Relaxed crystal structures

MgCd2ZnSe4 (I-42m), relaxed in r2SCAN+rVV10:
{"group": "I-42m", "cell": {"a": 5.942, "c": 11.876}, "sites": [["Mg", "2a", 0, 0, 0], ["Zn", "2b", 0, 0, 0.5], ["Cd", "4d", 0, 0.5, 0.25], ["Se", "8i", 0.2581, 0.2581, 0.1162]]}
